Relaxed structures: C2/c BiO2(100) on P63mc GaN(11-20)

1 cell of BiO2(100) on 1 of GaN(11-20), with [010] along [0001]; the film is strained by +0.3% and −0.9% in the plane and +0.3% along its normal. The learned potential PET-MAD placed the film on the substrate, for up to three pairs of terminations. DFT then relaxed up to 6 Å on each side of the interface, with the rest of the substrate held and the rest of the film rigid, and the same atoms of each slab alone.

The interface (16 Bi, 24 Ga, 24 N and 32 O atoms), relaxed in r2SCAN+rVV10:
96
Lattice="5.1828 0 0 0 5.512 0 0 0 56" pbc="T T F"
N 3.25 0.934 7.314
N 0.658 4.575 7.315
Ga 5.057 0.725 7.543
Ga 2.465 4.783 7.541
N 0.642 1.835 8.901
Ga 2.592 1.857 8.863
N 3.233 3.675 8.901
Ga 5.181 3.653 8.862
N 3.223 0.927 10.491
Ga 5.177 0.911 10.519
N 0.632 4.583 10.491
Ga 2.586 4.6 10.518
N 0.639 1.837 12.085
Ga 2.591 1.837 12.085
Ga 0 3.675 12.085
N 3.23 3.675 12.085
Ga 0 0.919 13.677
N 3.23 0.919 13.677
N 0.639 4.593 13.677
Ga 2.591 4.593 13.677
N 0.639 1.837 15.268
Ga 2.591 1.837 15.268
Ga 0 3.675 15.268
N 3.23 3.675 15.268
Ga 0 0.919 16.859
N 3.23 0.919 16.859
N 0.639 4.593 16.859
Ga 2.591 4.593 16.859
N 0.639 1.837 18.45
Ga 2.591 1.837 18.45
Ga 0 3.675 18.45
N 3.23 3.675 18.45
N 3.229 0.921 20.044
Ga 5.182 0.923 20.05
N 0.637 4.596 20.048
Ga 2.586 4.602 20.01
N 0.638 1.833 21.637
Ga 2.589 1.843 21.636
Ga 0.001 3.671 21.645
N 3.236 3.671 21.564
Ga 2.574 4.62 23.092
N 3.246 0.914 23.244
Ga 0.017 0.927 23.284
N 0.64 4.599 23.272
N 3.266 3.649 24.563
N 0.698 1.843 24.799
Ga 2.551 1.923 24.769
Ga 5.12 3.529 24.79
Bi 2.547 4.827 26.306
O 3.32 1.427 26.557
O 4.615 4.247 26.722
O 1.032 0.708 28.024
O 1.914 3.525 28.01
Bi 2.748 1.724 28.634
Bi 0.132 4.481 28.709
O 3.628 0 29.426
O 4.416 2.758 29.459
O 1.944 2.172 30.528
O 0.933 4.888 30.587
Bi 0.24 1.295 31.611
Bi 2.687 4.053 31.613
O 1.905 0.403 32.714
O 1.022 3.159 32.712
O 3.707 2.577 33.69
O 4.403 5.332 33.691
Bi 2.761 0.893 34.548
Bi 0.168 3.649 34.55
O 1.12 1.968 35.407
O 1.811 4.724 35.409
O 3.62 1.387 36.381
O 4.494 4.139 36.384
Bi 0.096 0.486 37.487
Bi 2.832 3.24 37.485
O 4.497 2.348 38.588
O 3.613 5.104 38.586
O 1.811 1.764 39.565
O 1.116 4.521 39.564
Bi 2.759 0.082 40.424
Bi 0.17 2.838 40.423
O 4.402 1.157 41.283
O 3.712 3.913 41.281
O 1.903 0.572 42.258
O 1.028 3.331 42.255
Bi 2.687 2.43 43.361
Bi 0.24 5.184 43.359
O 1.927 4.313 44.449
O 1.005 1.555 44.491
O 3.655 1.007 45.42
O 4.395 3.703 45.373
Bi 0.112 2.022 46.301
Bi 2.815 4.803 46.263
O 1.029 0.241 47.016
O 1.693 3.233 47.148
O 3.65 5.174 48.102
O 4.579 2.513 48.156
Bi 0.335 4.358 48.639

The strained slab of C2/c BiO2(100) alone (16 Bi and 32 O atoms), relaxed in r2SCAN+rVV10:
48
Lattice="5.1828 0 0 0 5.512 0 0 0 35.84" pbc="T T F"
Bi 2.582 4.907 6.792
O 3.52 1.239 7.264
O 4.429 4.08 7.332
O 1.234 0.507 8.274
O 1.863 3.495 8.385
Bi 2.809 1.739 9.109
Bi 0.098 4.458 9.153
O 3.707 0.057 10.031
O 4.426 2.76 10.01
O 1.898 2.193 10.916
O 0.989 4.942 10.968
Bi 0.228 1.308 12.046
Bi 2.675 4.065 12.048
O 1.893 0.415 13.148
O 1.01 3.171 13.147
O 3.695 2.589 14.124
O 4.391 5.344 14.126
Bi 2.749 0.905 14.983
Bi 0.156 3.661 14.984
O 1.108 1.98 15.841
O 1.799 4.736 15.844
O 3.608 1.399 16.816
O 4.482 4.151 16.819
Bi 0.084 0.498 17.922
Bi 2.82 3.252 17.919
O 4.485 2.36 19.022
O 3.601 5.116 19.021
O 1.799 1.777 20
O 1.104 4.534 19.998
Bi 2.748 0.094 20.858
Bi 0.158 2.85 20.857
O 4.39 1.169 21.718
O 3.7 3.925 21.715
O 1.891 0.584 22.693
O 1.017 3.343 22.69
Bi 2.675 2.442 23.796
Bi 0.228 5.197 23.794
O 0.993 1.567 24.926
O 1.915 4.325 24.883
O 4.383 3.715 25.807
O 3.643 1.02 25.855
Bi 0.1 2.034 26.736
Bi 2.803 4.815 26.697
O 1.018 0.253 27.451
O 1.681 3.245 27.583
O 3.638 5.186 28.536
O 4.567 2.525 28.591
Bi 0.324 4.37 29.073
